Relaxed surfaces of Lu2Pd2Pb (P4/mbm)

Miller indices refer to the conventional cell with roughly a = 7.8 Å, c = 3.5 Å. A slab's termination, or an adsorbate's site, needn't be the most stable one. Unless it was free, the lattice is the bulk crystal's, which may come from another functional.

A (100) slab (4 Lu, 2 Pb and 4 Pd atoms), relaxed in RPBE:
10
Lattice="3.5995 0 0 0 7.9335 0 0 0 21.8702" pbc="T T F"
Pd 1.8 0.935 7.942
Lu 0 6.611 7.953
Pb 1.8 3.918 8.737
Pd 1.8 6.982 10.1
Lu 0 1.387 10.226
Lu 0 5.354 11.644
Pd 1.8 3.016 11.77
Pb 1.8 7.885 13.133
Lu 0 2.644 13.917
Pd 1.8 4.902 13.928

A (100) slab with C added as an adsorbate (1 C, 8 Lu, 4 Pb and 8 Pd atoms), relaxed in RPBE with the first 10 atoms held:
21
Lattice="7.1989 0 0 0 7.9335 0 0 0 21.8702" pbc="T T F"
Pd 1.8 0.935 6.692
Pd 5.399 0.935 6.692
Lu 0 6.611 6.703
Lu 3.599 6.611 6.703
Pb 1.8 3.918 7.487
Pb 5.399 3.918 7.487
Pd 1.8 6.982 8.85
Pd 5.399 6.982 8.85
Lu 0 1.387 8.976
Lu 3.599 1.387 8.976
Pd 1.863 3.119 10.28
Lu 7.159 5.341 10.308
Pd 5.366 3.09 10.509
Lu 3.488 5.468 10.759
Pb 1.902 0.28 11.688
Pb 5.497 0.074 11.824
C 2.018 4.12 12.257
Lu 0.15 2.807 12.649
Pd 5.536 4.982 12.734
Lu 3.712 2.787 12.792
Pd 1.042 5.816 12.812

A (100) slab with C added as an adsorbate (1 C, 8 Lu, 4 Pb and 8 Pd atoms), relaxed in RPBE with the first 10 atoms held:
21
Lattice="7.1989 0 0 0 7.9335 0 0 0 21.8702" pbc="T T F"
Pd 1.8 0.935 6.692
Pd 5.399 0.935 6.692
Lu 0 6.611 6.703
Lu 3.599 6.611 6.703
Pb 1.8 3.918 7.487
Pb 5.399 3.918 7.487
Pd 1.8 6.982 8.85
Pd 5.399 6.982 8.85
Lu 0 1.387 8.976
Lu 3.599 1.387 8.976
Lu 3.599 5.305 10.301
Lu 0 5.292 10.398
Pd 1.839 2.989 10.509
Pd 5.36 2.989 10.509
Pb 1.908 7.841 11.87
Pb 5.291 7.841 11.87
Lu 0 2.478 12.613
Lu 3.599 2.634 12.691
Pd 2.001 4.958 12.688
Pd 5.198 4.958 12.688
C 0 4.743 12.772

A (100) slab (8 Lu, 4 Pb and 8 Pd atoms), relaxed in RPBE with the first 10 atoms held:
20
Lattice="7.1989 0 0 0 7.9335 0 0 0 21.8702" pbc="T T F"
Pd 1.8 0.935 6.692
Pd 5.399 0.935 6.692
Lu 0 6.611 6.703
Lu 3.599 6.611 6.703
Pb 1.8 3.918 7.487
Pb 5.399 3.918 7.487
Pd 1.8 6.982 8.85
Pd 5.399 6.982 8.85
Lu 0 1.387 8.976
Lu 3.599 1.387 8.976
Lu 0.001 5.361 10.399
Lu 3.599 5.359 10.402
Pd 1.8 3.02 10.516
Pd 5.401 3.019 10.517
Pb 1.803 7.867 11.907
Pb 5.395 7.867 11.908
Lu 0.001 2.62 12.673
Lu 3.601 2.623 12.67
Pd 1.796 4.888 12.677
Pd 5.403 4.887 12.673

A (100) slab with CH3 added as an adsorbate (1 C, 3 H, 8 Lu, 4 Pb and 8 Pd atoms), relaxed in RPBE with the first 10 atoms held:
24
Lattice="7.1989 0 0 0 7.9335 0 0 0 21.8702" pbc="T T F"
Pd 1.8 0.935 6.692
Pd 5.399 0.935 6.692
Lu 0 6.611 6.703
Lu 3.599 6.611 6.703
Pb 1.8 3.918 7.487
Pb 5.399 3.918 7.487
Pd 1.8 6.982 8.85
Pd 5.399 6.982 8.85
Lu 0 1.387 8.976
Lu 3.599 1.387 8.976
Lu 3.625 5.268 10.331
Lu 7.174 5.278 10.343
Pd 5.403 2.937 10.609
Pd 1.795 2.993 10.559
Pb 1.801 7.908 11.648
Pb 5.397 7.898 11.906
Pd 1.813 5.071 12.512
Pd 5.386 4.896 12.665
Lu 0.107 2.662 12.827
Lu 3.49 2.654 12.823
C 1.792 2.156 14.66
H 0.946 1.493 14.956
H 2.653 1.524 14.979
H 1.771 3.008 15.369
